Relaxed point defects in ZnAlPS (Pmn21)

Each is one defect in a periodic cell, named by the atoms that it adds and removes. Nearby atoms may have rearranged, and its site needn't be the most stable one. Unless it was free, the lattice is the bulk crystal's, which may come from another functional.

One interstitial P atom (Al12P13S12Zn12, charge +1), loosely relaxed in r2SCAN+rVV10:
49
Lattice="3.8355 -7.6394 5.4196 3.8355 -7.6394 -5.4196 7.671 7.6394 0" pbc="T T T"
P 9.618 -2.851 -4.15
S 5.767 -6.673 -4.012
S 9.58 0.9 -3.992
Al 9.564 -4.729 -2.773
Zn 5.826 -8.655 -2.713
Al 5.793 -4.744 -2.744
Zn 5.775 -0.992 -2.705
Zn 9.647 -1.045 -2.734
Al 9.669 2.798 -2.723
P 3.91 -4.808 -1.356
P 11.472 -4.791 -1.429
P 7.681 -4.741 -1.393
S 11.555 -0.978 -1.373
S 7.741 -0.853 -1.4
P 7.739 2.874 -1.424
P 7.564 -12.493 -1.333
S 7.708 -8.556 -1.286
S 11.549 -8.502 -1.299
S 3.849 -0.973 -1.311
Al 7.759 -10.504 -0.068
Al 11.592 -2.879 -0.079
Al 7.811 -2.735 -0.125
Zn 3.745 1.021 -0.079
Al 11.525 -10.396 -0.019
Zn 3.75 -6.71 -0.044
Al 3.892 -2.894 -0.002
Zn 7.661 1.049 -0.017
Al 7.72 4.741 -0.027
Zn 7.635 -14.322 0.101
Zn 7.621 -6.554 0.078
Zn 11.495 -6.568 0.051
P 5.839 -10.68 1.242
P 5.892 -2.471 1.228
P 9.626 -10.476 1.309
S 5.634 -7.194 1.324
P 1.972 -2.866 1.318
P 9.71 -2.765 1.269
S 5.688 1.046 1.309
S 9.571 -6.66 1.433
S 9.56 0.943 1.399
P 6.936 -4.262 1.864
Al 9.694 -4.69 2.618
Zn 9.64 -0.99 2.736
Al 9.538 2.855 2.655
Zn 5.752 -9 2.787
Al 5.418 -5.549 2.791
Zn 5.783 -0.786 2.796
P 7.721 -4.628 3.954
S 11.542 -0.966 4.155

One interstitial P atom (Al12P13S12Zn12, charge +3), loosely relaxed in r2SCAN+rVV10:
49
Lattice="3.8355 -7.6394 5.4196 3.8355 -7.6394 -5.4196 7.671 7.6394 0" pbc="T T T"
P 9.603 -2.849 -4.14
S 5.768 -6.7 -4.041
S 9.588 0.95 -3.996
Al 5.76 -4.769 -2.798
Al 9.587 -4.762 -2.804
Al 9.649 2.868 -2.753
Zn 5.772 -8.644 -2.67
Zn 5.756 -1.032 -2.739
Zn 9.642 -1.011 -2.735
P 7.674 -4.77 -1.461
P 3.889 -4.843 -1.415
P 11.468 -4.817 -1.442
S 7.692 -0.795 -1.373
P 7.541 -12.4 -1.292
S 7.658 -8.527 -1.265
S 11.496 -8.519 -1.286
S 3.869 -0.997 -1.323
S 11.495 -0.97 -1.286
P 7.819 2.89 -1.295
Al 7.686 -2.733 -0.351
Al 3.826 -2.948 -0.102
Al 11.526 -2.932 -0.116
Al 7.623 -10.441 -0.009
Al 11.503 -10.402 -0.017
Zn 3.796 -6.662 0.018
Zn 7.667 -6.553 0.047
Zn 11.545 -6.582 0.034
Zn 3.807 0.892 -0.001
Al 7.726 4.831 0.007
Zn 7.654 -14.277 0.061
Zn 7.688 1.051 0.103
P 5.688 -10.497 1.323
P 9.578 -10.496 1.281
P 1.996 -2.838 1.337
S 5.716 -6.739 1.433
S 9.629 -6.697 1.421
P 5.848 -2.842 1.399
P 9.509 -2.841 1.39
S 5.712 0.936 1.368
S 9.596 0.927 1.442
P 7.659 -4.173 1.703
Al 9.557 2.876 2.665
Zn 5.72 -8.694 2.755
Al 5.496 -4.932 2.781
Al 9.851 -4.899 2.783
Zn 9.572 -0.958 2.817
Zn 5.741 -0.939 2.811
P 7.677 -4.683 3.95
S 11.51 -0.917 4.143

One interstitial P atom (Al12P13S12Zn12, charge -1), relaxed in r2SCAN+rVV10:
49
Lattice="3.8355 -7.6394 5.4196 3.8355 -7.6394 -5.4196 7.671 7.6394 0" pbc="T T T"
P 5.838 -2.93 -4.092
S 5.462 -6.699 -4.035
P 9.699 -2.99 -4.049
S 9.563 0.904 -3.947
Zn 5.868 -8.631 -2.726
Al 5.841 -4.837 -2.732
Zn 5.853 -1.07 -2.711
Zn 9.695 -1.111 -2.7
Al 9.669 2.861 -2.738
Al 9.714 -4.877 -2.644
P 3.907 -4.775 -1.388
S 3.87 -1.004 -1.397
P 7.739 2.862 -1.438
S 7.775 -8.63 -1.258
P 7.74 -4.758 -1.334
P 11.624 -4.732 -1.283
S 7.775 -0.99 -1.337
S 11.604 -0.95 -1.281
S 11.707 -8.681 -1.096
Zn 3.433 1.013 -0.355
Zn 7.813 1.005 -0.081
Zn 7.498 -14.246 -0.039
Al 7.756 -10.542 -0.019
Zn 3.917 -6.615 0.009
Zn 7.722 -6.637 0.005
Zn 11.536 -6.62 0.045
Al 3.877 -2.86 -0.037
Al 7.714 -2.867 0.008
Al 11.6 -2.84 0.025
Al 7.725 4.732 -0.025
Al 11.622 -10.64 0.056
P 5.849 -10.517 1.323
P 1.971 -2.855 1.303
P 5.777 -2.829 1.306
P 9.651 -2.832 1.325
S 5.817 -6.724 1.411
S 9.624 -6.731 1.427
S 9.734 0.944 1.431
S 4.452 0.975 1.581
P 6.521 0.791 1.761
Al 5.765 -4.751 2.598
Al 9.657 -4.779 2.638
Zn 5.78 -8.69 2.704
Al 9.625 2.884 2.682
Zn 9.642 -1.02 2.763
Zn 6.001 -1.146 2.888
P 7.687 -4.727 3.888
P 3.879 -4.775 3.99
S 11.567 -0.968 4.136

One interstitial P atom (Al12P13S12Zn12, charge -3), loosely relaxed in r2SCAN+rVV10:
49
Lattice="3.8355 -7.6394 5.4196 3.8355 -7.6394 -5.4196 7.671 7.6394 0" pbc="T T T"
P 9.548 -2.767 -4.169
S 5.825 -6.732 -4.071
S 9.939 1.092 -4.064
Al 5.629 -4.748 -2.947
Zn 9.121 -0.835 -2.9
Al 9.523 -4.695 -2.81
Al 9.6 2.883 -2.791
Zn 5.597 -8.645 -2.709
Zn 5.869 -1.236 -2.486
P 7.496 -4.778 -1.701
S 7.597 -8.629 -1.445
P 3.825 -4.714 -1.435
P 11.454 -4.654 -1.444
S 11.417 -8.465 -1.301
S 3.854 -0.903 -1.306
S 11.405 -0.891 -1.322
P 7.737 2.85 -1.331
S 7.752 -1.299 -0.942
Zn 7.322 -6.673 -0.255
Zn 7.832 -14.165 -0.056
Al 7.609 -10.482 -0.109
Zn 10.83 -6.421 -0.052
Zn 7.685 0.871 -0.065
Al 11.434 -10.419 -0.046
Zn 3.718 -6.581 -0.045
Al 3.889 -2.845 -0.046
Al 11.427 -2.768 0.009
Zn 3.905 1.081 0.014
Al 7.671 4.797 -0.03
Al 7.912 -3.365 0.204
P 8.849 -5.477 0.838
P 9.477 -10.444 1.232
P 5.736 -10.47 1.27
P 5.812 -2.922 1.269
P 1.94 -2.796 1.269
S 5.568 -6.72 1.39
S 5.798 0.955 1.393
S 9.537 1.072 1.433
P 9.713 -2.623 1.568
S 10.967 -7.286 2.035
Al 5.784 -4.781 2.632
Zn 5.78 -1.066 2.645
Zn 5.753 -8.66 2.697
Al 9.553 2.98 2.668
Al 9.655 -4.681 2.776
Zn 9.592 -0.775 2.842
P 3.844 -4.732 3.941
P 7.651 -4.709 4.063
S 11.568 -0.894 4.16

One interstitial P atom (Al12P13S12Zn12, charge +2, atomic moments summing to 0.5 μB), loosely relaxed in r2SCAN+rVV10:
49
Lattice="3.8355 -7.6394 5.4196 3.8355 -7.6394 -5.4196 7.671 7.6394 0" pbc="T T T"
P 9.608 -2.856 -4.149
S 5.755 -6.687 -4.031
S 9.572 0.916 -3.995
Al 5.775 -4.761 -2.763
Al 9.574 -4.742 -2.777
Zn 5.785 -8.658 -2.711
Zn 5.758 -1.003 -2.715
Zn 9.645 -1.035 -2.734
Al 9.639 2.825 -2.738
P 3.889 -4.832 -1.387
P 7.672 -4.751 -1.417
P 11.481 -4.803 -1.438
S 7.713 -0.832 -1.401
P 7.72 2.884 -1.406
P 7.561 -12.452 -1.337
S 7.685 -8.556 -1.301
S 11.548 -8.528 -1.305
S 3.864 -0.997 -1.296
S 11.538 -0.965 -1.344
Al 7.811 -2.727 -0.213
Al 11.572 -2.892 -0.099
Al 7.716 -10.48 -0.049
Al 11.5 -10.396 -0.002
Zn 3.77 -6.691 -0.016
Zn 7.673 -6.58 0.03
Zn 11.513 -6.585 0.03
Al 3.861 -2.942 -0.038
Zn 3.785 0.934 -0.009
Zn 7.665 1.056 0.004
Al 7.709 4.77 -0.032
Zn 7.619 -14.303 0.08
P 5.793 -10.612 1.262
P 9.598 -10.484 1.309
P 1.969 -2.862 1.311
P 9.665 -2.781 1.266
P 5.881 -2.59 1.273
S 5.71 0.998 1.34
S 5.687 -7.035 1.368
S 9.588 -6.681 1.415
S 9.566 0.933 1.395
P 7.145 -4.24 1.813
Al 9.713 -4.736 2.611
Al 9.542 2.853 2.638
Zn 9.633 -0.991 2.738
Zn 5.752 -8.907 2.783
Zn 5.782 -0.841 2.811
Al 5.516 -5.447 2.913
P 7.682 -4.67 3.981
S 11.535 -0.945 4.143

One interstitial P atom (Al12P13S12Zn12, charge -2, atomic moments summing to 0.5 μB), loosely relaxed in r2SCAN+rVV10:
49
Lattice="3.8355 -7.6394 5.4196 3.8355 -7.6394 -5.4196 7.671 7.6394 0" pbc="T T T"
S 5.765 -6.702 -4.069
P 9.572 -2.788 -4.14
S 9.676 0.998 -4.042
Al 5.644 -4.733 -2.918
Al 9.553 -4.726 -2.787
Al 9.556 2.878 -2.761
Zn 5.659 -8.63 -2.734
Zn 9.468 -0.94 -2.7
Zn 5.849 -1.26 -2.514
P 7.524 -4.74 -1.655
P 3.816 -4.746 -1.451
P 11.505 -4.675 -1.454
S 7.608 -8.625 -1.434
S 11.448 -8.497 -1.285
S 3.842 -0.935 -1.311
S 11.469 -0.896 -1.309
P 7.705 2.933 -1.321
S 7.783 -1.182 -1.063
Zn 7.261 -6.707 -0.229
Al 7.624 -10.483 -0.1
Al 11.493 -10.474 -0.069
Al 3.883 -2.864 -0.06
Zn 7.658 0.964 -0.068
Zn 7.684 -14.179 0.027
Zn 3.72 -6.57 -0.016
Zn 11.085 -6.498 -0.032
Al 11.454 -2.809 0.001
Zn 3.862 1.057 -0.004
Al 7.69 4.836 -0.01
Al 7.895 -3.211 0.14
P 8.913 -5.484 0.561
P 9.53 -10.452 1.208
P 5.748 -10.488 1.278
P 5.818 -2.912 1.265
P 1.962 -2.791 1.272
S 5.576 -6.727 1.409
S 5.763 0.946 1.393
S 9.532 1.06 1.423
P 9.712 -2.66 1.529
S 10.483 -6.962 2.168
Zn 5.732 -8.681 2.721
Al 5.776 -4.782 2.65
Al 9.655 -4.78 2.675
Zn 5.779 -1.052 2.659
Al 9.586 2.981 2.654
Zn 9.609 -0.806 2.815
P 3.841 -4.754 3.978
P 7.689 -4.755 4.004
S 11.547 -0.866 4.174

One interstitial Al atom (Al13P12S12Zn12, charge +3), loosely relaxed in r2SCAN+rVV10:
49
Lattice="3.8355 -7.6394 5.4196 3.8355 -7.6394 -5.4196 7.671 7.6394 0" pbc="T T T"
P 9.632 -2.857 -4.093
S 5.734 -6.687 -4.006
S 9.611 0.923 -3.996
Zn 5.706 -8.646 -2.696
Al 5.739 -4.771 -2.742
Al 9.594 -4.764 -2.746
Zn 5.764 -1.035 -2.68
Zn 9.593 -1.025 -2.685
Al 9.62 2.862 -2.743
P 3.851 -4.774 -1.38
P 7.672 -4.834 -1.435
P 11.505 -4.784 -1.411
P 7.71 2.846 -1.39
S 7.61 -8.581 -1.283
S 3.856 -0.903 -1.3
S 7.678 -0.93 -1.311
S 11.488 -0.92 -1.285
Al 7.679 -2.894 -0.205
Al 11.595 -2.852 -0.099
Al 3.758 -2.843 -0.092
Zn 7.666 -14.254 0.026
Al 7.656 -10.516 -0.036
Zn 3.832 -6.607 0.023
Zn 7.659 -6.624 0.02
Zn 7.686 1.012 0.013
Al 7.694 4.756 -0.036
Al 11.507 -10.519 0.138
Zn 11.547 -6.471 0.129
Zn 3.795 0.952 0.1
P 5.751 -10.505 1.32
P 9.551 -10.5 1.332
P 5.784 -2.876 1.309
P 9.574 -2.886 1.308
P 1.929 -2.844 1.322
S 5.759 -6.734 1.399
S 9.594 -6.745 1.388
S 5.752 0.967 1.377
S 9.588 0.953 1.401
Zn 5.774 -8.671 2.723
Al 5.655 -4.88 2.669
Al 9.69 -4.886 2.675
Al 7.676 -2.798 2.663
Zn 5.546 -0.907 2.699
Zn 9.802 -0.914 2.704
Al 9.595 2.879 2.668
P 3.81 -4.786 4.034
P 7.672 -4.747 3.988
S 7.676 -1.012 4.069
S 11.57 -0.942 4.15

S in place of one Zn atom (Al12P12S13Zn11, charge +2), loosely relaxed in r2SCAN+rVV10:
48
Lattice="3.8355 -7.6394 5.4196 3.8355 -7.6394 -5.4196 7.671 7.6394 0" pbc="T T T"
P 9.583 -2.831 -4.097
S 5.952 -6.657 -3.887
S 9.399 0.996 -3.917
Zn 5.734 -8.662 -2.661
Al 9.586 -4.758 -2.749
Al 5.775 -4.719 -2.693
Zn 5.746 -1.018 -2.677
Zn 9.57 -1.016 -2.665
Al 9.58 2.932 -2.709
P 3.836 -4.762 -1.4
P 7.693 -4.807 -1.373
P 11.498 -4.772 -1.398
P 7.644 2.889 -1.394
S 7.674 -8.657 -1.293
S 11.508 -8.567 -1.295
S 3.844 -0.931 -1.273
S 7.652 -0.949 -1.283
S 11.498 -0.915 -1.302
S 7.677 -14.244 -0.145
Al 11.498 -2.847 -0.064
Al 11.522 -10.494 -0.044
Zn 7.688 -6.667 -0.001
Zn 3.836 -6.601 -0.006
Zn 11.423 -6.604 0.002
Al 3.846 -2.87 -0.036
Al 7.655 -2.882 -0.03
Zn 3.915 1.03 0.032
Zn 7.643 1.021 0.009
Al 7.669 4.769 0.021
Al 7.693 -10.506 0.063
P 5.737 -10.496 1.292
P 9.624 -10.492 1.322
P 5.738 -2.865 1.342
P 9.59 -2.869 1.286
P 1.946 -2.848 1.333
S 5.761 -6.724 1.383
S 9.563 -6.708 1.432
S 5.79 0.936 1.443
S 9.588 0.938 1.369
Al 5.878 -4.82 2.604
Al 9.49 2.83 2.61
Zn 5.855 -8.654 2.69
Al 9.581 -4.765 2.651
Zn 5.76 -1.023 2.748
Zn 9.478 -1.021 2.65
P 3.851 -4.912 4.026
P 7.691 -4.781 4.039
S 11.489 -0.965 3.977

S in place of one Zn atom (Al12P12S13Zn11, charge +1, atomic moments summing to 0.6 μB), loosely relaxed in r2SCAN+rVV10:
48
Lattice="3.8355 -7.6394 5.4196 3.8355 -7.6394 -5.4196 7.671 7.6394 0" pbc="T T T"
P 5.777 -2.888 -4.081
P 9.569 -2.814 -4.088
S 9.4 0.958 -3.854
S 5.976 -6.687 -3.803
Al 5.795 -4.76 -2.669
Al 9.591 -4.748 -2.739
Zn 5.741 -1.028 -2.681
Al 9.576 2.881 -2.696
Zn 5.766 -8.655 -2.62
Zn 9.549 -1.006 -2.638
P 3.838 -4.762 -1.384
P 7.711 -4.774 -1.351
P 11.502 -4.787 -1.391
P 7.643 2.949 -1.383
S 7.699 -8.695 -1.253
S 11.493 -8.563 -1.267
S 3.83 -0.921 -1.272
S 7.632 -0.933 -1.262
S 11.499 -0.937 -1.278
S 7.765 -14.326 -0.367
Al 7.702 -10.605 0.035
Al 11.506 -10.51 -0.034
Zn 7.713 -6.663 -0.012
Zn 3.831 -6.61 0
Al 3.834 -2.864 -0.032
Al 7.668 -2.862 -0.014
Al 11.5 -2.867 -0.047
Zn 7.623 1.067 -0.008
Al 7.647 4.821 0.022
Zn 11.478 -6.596 0.062
Zn 3.867 1.037 0.08
P 5.752 -10.548 1.287
P 9.591 -2.86 1.309
P 1.921 -2.808 1.321
P 5.745 -2.846 1.323
S 5.78 -6.723 1.36
S 9.567 -6.703 1.447
S 9.557 0.953 1.353
S 5.79 0.948 1.451
Zn 5.896 -8.677 2.63
Al 5.865 -4.801 2.586
Zn 9.415 -0.995 2.635
Al 9.482 2.861 2.591
Al 9.576 -4.759 2.679
Zn 5.755 -1.018 2.751
P 3.845 -4.898 3.876
S 11.477 -0.885 3.899
P 7.674 -4.795 4.04

S in place of one Al atom (Al11P12S13Zn12, charge +1), loosely relaxed in r2SCAN+rVV10:
48
Lattice="3.8355 -7.6394 5.4196 3.8355 -7.6394 -5.4196 7.671 7.6394 0" pbc="T T T"
P 9.547 -2.845 -4.143
S 5.759 -6.717 -4.048
S 9.574 0.882 -4.012
Al 9.573 -4.751 -2.776
Zn 5.812 -8.627 -2.663
Al 5.737 -4.882 -2.695
Zn 9.573 -1.06 -2.665
Zn 5.683 -1.015 -2.735
Al 9.626 2.758 -2.707
S 7.648 -8.228 -1.405
P 3.841 -4.819 -1.359
P 11.48 -4.807 -1.402
P 7.664 -4.634 -1.43
P 7.686 2.875 -1.429
P 7.668 -12.55 -1.289
S 11.483 -8.582 -1.318
S 3.844 -0.963 -1.283
S 7.632 -0.902 -1.332
S 11.514 -0.936 -1.297
Al 11.482 -10.519 -0.109
Al 11.53 -2.879 -0.102
S 7.683 -10.795 0.037
Zn 11.471 -6.645 0.021
Zn 7.635 -6.46 -0.009
Al 3.838 -2.892 -0.009
Al 7.668 -2.79 -0.02
Zn 3.863 1.025 0.018
Zn 7.692 1.059 0.005
Al 7.675 4.758 -0.035
Zn 7.672 -14.428 0.074
Zn 3.833 -6.648 0.062
P 5.842 -10.615 1.302
P 9.506 -10.63 1.306
P 1.919 -2.836 1.335
P 5.747 -2.812 1.348
P 9.638 -2.839 1.294
S 9.554 -6.694 1.4
S 5.786 0.982 1.372
S 5.74 -6.662 1.459
S 9.604 0.965 1.459
Al 9.608 -4.764 2.646
Zn 5.848 -8.662 2.685
Al 5.786 -4.717 2.694
Zn 9.575 -1.027 2.735
Zn 5.655 -0.939 2.743
Al 9.551 2.91 2.694
P 7.696 -4.798 3.999
S 11.555 -0.994 4.06

S in place of one Al atom (Al11P12S13Zn12, charge +2, atomic moments summing to 0.7 μB), loosely relaxed in r2SCAN+rVV10:
48
Lattice="3.8355 -7.6394 5.4196 3.8355 -7.6394 -5.4196 7.671 7.6394 0" pbc="T T T"
P 9.535 -2.845 -4.129
S 5.773 -6.723 -4.037
S 9.575 0.891 -4.014
Al 9.584 -4.762 -2.781
Zn 5.763 -8.649 -2.685
Al 5.719 -4.871 -2.715
Zn 5.684 -1.005 -2.716
Zn 9.583 -1.05 -2.669
Al 9.626 2.756 -2.706
S 7.669 -8.279 -1.406
P 3.84 -4.813 -1.367
P 11.482 -4.809 -1.404
P 7.662 -4.718 -1.438
P 7.686 2.873 -1.425
P 7.666 -12.471 -1.283
S 11.493 -8.576 -1.313
S 3.843 -0.962 -1.281
S 7.638 -0.94 -1.339
S 11.52 -0.931 -1.289
Al 11.497 -10.518 -0.126
Al 11.514 -2.881 -0.109
S 7.667 -10.713 0.036
Zn 11.482 -6.638 0.021
Al 3.834 -2.891 -0.018
Al 7.681 -2.835 -0.025
Zn 3.864 1.02 0.011
Zn 7.692 1.028 0.003
Al 7.656 4.767 -0.036
Zn 7.67 -14.386 0.086
Zn 3.821 -6.636 0.06
Zn 7.637 -6.5 0.071
P 5.827 -10.59 1.303
P 9.504 -10.589 1.278
P 1.913 -2.842 1.319
P 5.753 -2.83 1.325
P 9.637 -2.841 1.299
S 9.571 -6.698 1.41
S 5.778 0.965 1.376
S 5.723 -6.665 1.47
S 9.603 0.965 1.459
Zn 5.835 -8.648 2.716
Al 9.611 -4.761 2.651
Al 5.796 -4.709 2.693
Zn 5.734 -0.965 2.711
Zn 9.579 -1.022 2.732
Al 9.537 2.913 2.682
P 7.696 -4.803 3.999
S 11.544 -0.962 4.078

P in place of one Zn atom (Al12P13S12Zn11, charge +3), loosely relaxed in r2SCAN+rVV10:
48
Lattice="3.8355 -7.6394 5.4196 3.8355 -7.6394 -5.4196 7.671 7.6394 0" pbc="T T T"
S 5.571 -6.688 -4.154
P 9.585 -2.859 -4.128
Al 9.571 -4.774 -2.766
Al 5.717 -4.671 -2.731
Zn 5.781 -1.012 -2.68
Al 9.642 2.965 -2.72
Zn 5.696 -8.778 -2.62
Zn 9.612 -1.127 -2.625
P 3.845 -4.795 -1.385
P 7.653 -4.82 -1.439
P 11.477 -4.755 -1.395
P 7.693 2.872 -1.437
S 7.645 -8.604 -1.32
S 11.477 -8.58 -1.288
S 3.868 -0.964 -1.272
S 7.688 -0.934 -1.3
S 11.499 -0.918 -1.28
Zn 11.376 -6.615 -0.074
Zn 3.967 1.01 -0.078
P 7.679 -14.262 0.035
Al 7.657 -10.456 0.046
Al 11.507 -10.511 -0.045
Zn 3.835 -6.615 0.035
Zn 7.699 -6.63 0.008
Al 3.867 -2.896 -0.021
Al 7.658 -2.901 -0.045
Al 11.483 -2.851 -0.028
Zn 7.659 1.033 0.007
Al 7.7 4.695 0.056
P 9.598 -10.462 1.294
P 5.718 -10.447 1.327
S 13.602 -6.673 1.272
P 1.969 -2.903 1.343
P 5.749 -2.887 1.342
P 9.582 -2.846 1.307
S 5.766 -6.705 1.396
S 9.608 -6.698 1.435
S 5.748 0.923 1.419
S 9.587 0.939 1.4
Zn 5.888 -8.598 2.707
Al 5.837 -4.82 2.659
Al 9.598 -4.75 2.658
Zn 5.735 -1.038 2.723
Zn 9.418 -0.994 2.656
Al 9.519 2.807 2.681
P 7.698 -4.774 4.022
P 3.84 -4.881 4.101
S 11.514 -0.733 4.253

P in place of one Zn atom (Al12P13S12Zn11, charge +1), loosely relaxed in r2SCAN+rVV10:
48
Lattice="3.8355 -7.6394 5.4196 3.8355 -7.6394 -5.4196 7.671 7.6394 0" pbc="T T T"
P 9.586 -2.818 -4.124
S 5.968 -6.632 -3.94
Al 9.581 -4.737 -2.762
Zn 5.771 -8.648 -2.687
Al 5.8 -4.71 -2.712
Zn 5.748 -1.017 -2.682
Zn 9.555 -1.006 -2.682
Al 9.567 2.932 -2.728
P 3.84 -4.763 -1.433
P 7.694 -4.794 -1.376
P 11.491 -4.753 -1.417
P 7.656 2.873 -1.399
S 7.678 -8.653 -1.285
S 11.504 -8.555 -1.304
S 7.653 -0.952 -1.276
S 3.844 -0.935 -1.275
S 11.504 -0.9 -1.331
Al 11.514 -10.49 -0.054
Al 11.5 -2.832 -0.073
Al 7.683 -10.563 0.02
Zn 7.662 -6.654 0.005
Zn 3.833 -6.591 -0.011
Zn 11.377 -6.581 -0.019
Al 3.839 -2.882 -0.033
Al 7.655 -2.892 -0.013
Zn 3.959 1.047 -0.004
Zn 7.674 1.028 0.009
Al 7.675 4.763 -0.017
P 7.673 -14.436 0.108
P 5.74 -10.485 1.284
P 9.613 -10.48 1.307
P 1.935 -2.859 1.329
P 5.73 -2.891 1.347
P 9.594 -2.85 1.279
S 5.745 -6.709 1.394
S 9.546 -6.697 1.434
S 13.247 -6.632 1.432
S 5.803 0.944 1.439
S 9.599 0.953 1.387
Zn 5.837 -8.652 2.684
Al 5.786 -4.828 2.686
Al 9.593 -4.743 2.653
Zn 5.751 -1.031 2.732
Zn 9.503 -1.012 2.655
Al 9.561 2.836 2.678
P 7.692 -4.765 4.011
S 11.49 -0.958 4.002
P 3.834 -4.967 4.112

P in place of one Zn atom (Al12P13S12Zn11, charge +2, atomic moments summing to 0.7 μB), loosely relaxed in r2SCAN+rVV10:
48
Lattice="3.8355 -7.6394 5.4196 3.8355 -7.6394 -5.4196 7.671 7.6394 0" pbc="T T T"
P 9.582 -2.839 -4.121
S 5.814 -6.669 -4.025
Al 9.578 -4.757 -2.759
Zn 5.73 -8.692 -2.67
Al 5.764 -4.71 -2.723
Zn 5.758 -1.023 -2.679
Zn 9.586 -1.048 -2.667
Al 9.604 2.938 -2.725
P 3.844 -4.784 -1.408
P 7.677 -4.806 -1.401
P 11.485 -4.759 -1.401
P 7.673 2.877 -1.418
S 7.658 -8.628 -1.306
S 11.492 -8.57 -1.296
S 3.847 -0.946 -1.277
S 7.672 -0.941 -1.294
S 11.502 -0.916 -1.306
P 7.672 -14.326 0.046
Al 7.67 -10.503 0.035
Al 11.509 -10.504 -0.05
Zn 3.835 -6.61 0.012
Zn 7.688 -6.648 0.009
Zn 11.404 -6.604 -0.034
Al 3.851 -2.889 -0.033
Al 7.661 -2.89 -0.029
Al 11.488 -2.844 -0.049
Zn 3.945 1.028 -0.022
Zn 7.663 1.03 0.005
Al 7.682 4.735 0.022
P 5.726 -10.472 1.307
P 9.606 -10.482 1.304
P 1.95 -2.876 1.332
P 5.739 -2.884 1.339
P 9.589 -2.843 1.305
S 5.758 -6.712 1.398
S 9.585 -6.704 1.433
S 13.404 -6.655 1.357
S 5.776 0.935 1.429
S 9.591 0.946 1.39
Zn 5.844 -8.631 2.703
Al 5.82 -4.82 2.662
Al 9.594 -4.753 2.655
Zn 5.746 -1.032 2.729
Zn 9.475 -0.994 2.67
Al 9.527 2.826 2.666
P 7.694 -4.776 4.018
P 3.832 -4.911 4.088
S 11.493 -0.842 4.134

P in place of one Al atom (Al11P13S12Zn12, charge +1, atomic moments summing to 0.6 μB), loosely relaxed in r2SCAN+rVV10:
48
Lattice="3.8355 -7.6394 5.4196 3.8355 -7.6394 -5.4196 7.671 7.6394 0" pbc="T T T"
P 9.549 -2.847 -4.134
S 5.764 -6.719 -4.021
S 9.581 0.904 -4.01
Al 9.579 -4.755 -2.769
Zn 5.775 -8.652 -2.677
Al 5.727 -4.83 -2.729
Zn 5.69 -1.021 -2.719
Zn 9.579 -1.046 -2.675
Al 9.622 2.802 -2.729
P 3.838 -4.8 -1.377
P 11.488 -4.798 -1.405
P 7.659 -4.716 -1.431
P 7.685 2.862 -1.425
P 7.667 -12.454 -1.298
S 11.498 -8.578 -1.303
S 7.667 -8.409 -1.335
S 3.836 -0.954 -1.282
S 7.638 -0.936 -1.325
S 11.516 -0.932 -1.291
Al 11.481 -10.519 -0.091
Al 11.531 -2.877 -0.084
P 7.675 -10.659 0
Zn 3.828 -6.627 0.048
Zn 11.487 -6.628 0.023
Zn 7.646 -6.523 0.02
Al 3.835 -2.884 -0.018
Al 7.676 -2.842 -0.03
Zn 3.853 1.025 0.02
Zn 7.677 1.033 0.01
Al 7.665 4.757 -0.037
Zn 7.673 -14.358 0.064
P 5.855 -10.565 1.27
P 9.491 -10.564 1.268
P 1.915 -2.85 1.323
P 5.753 -2.839 1.327
P 9.631 -2.845 1.295
S 5.739 -6.675 1.45
S 9.568 -6.699 1.408
S 5.767 0.957 1.401
S 9.596 0.956 1.447
Zn 5.819 -8.667 2.7
Al 9.604 -4.763 2.655
Al 5.772 -4.732 2.696
Zn 5.725 -0.985 2.731
Zn 9.584 -1.028 2.734
Al 9.564 2.898 2.692
P 7.688 -4.797 4.003
S 11.545 -0.97 4.086

Zn in place of one S atom (Al12P12S11Zn13, charge +4), relaxed in r2SCAN+rVV10:
48
Lattice="3.8355 -7.6394 5.4196 3.8355 -7.6394 -5.4196 7.671 7.6394 0" pbc="T T T"
P 9.61 -2.889 -4.101
S 5.733 -6.717 -3.984
S 9.603 0.899 -3.965
Zn 6.303 -1.103 -2.93
Zn 5.773 -8.667 -2.662
Al 5.767 -4.796 -2.708
Al 9.623 -4.784 -2.731
Zn 9.661 -1.07 -2.674
Al 9.57 2.838 -2.734
P 7.634 -12.409 -1.365
P 3.837 -4.841 -1.423
P 7.692 -4.756 -1.43
P 11.505 -4.816 -1.378
P 7.704 2.837 -1.361
S 7.664 -8.593 -1.298
S 11.459 -8.648 -1.3
S 11.548 -0.995 -1.284
S 7.761 -0.933 -1.24
Zn 7.655 -6.626 -0.161
Zn 3.592 -6.701 -0.09
Zn 11.724 -6.687 -0.092
Al 7.653 -10.489 -0.041
Al 11.525 -10.483 0.046
Al 7.705 -2.897 -0.041
Al 11.512 -2.917 -0.026
Al 7.668 4.749 -0.04
Zn 7.653 -14.219 0.058
Zn 7.676 1.031 0.057
Al 3.817 -3.271 0.223
Zn 3.83 1.372 0.357
P 9.564 -10.564 1.3
P 5.769 -10.543 1.319
P 1.884 -2.84 1.331
P 5.781 -2.811 1.289
P 9.601 -2.827 1.309
S 9.589 -6.709 1.435
S 5.769 0.917 1.429
S 5.771 -6.691 1.459
S 9.565 0.923 1.464
Zn 5.203 -8.731 2.5
Zn 7.689 -6.73 2.706
Al 5.651 -4.661 2.706
Al 9.723 -4.676 2.671
Al 9.571 2.87 2.695
Zn 5.702 -1.021 2.752
Zn 9.531 -1.037 2.762
P 7.684 -4.798 3.974
S 11.425 -0.916 4.198
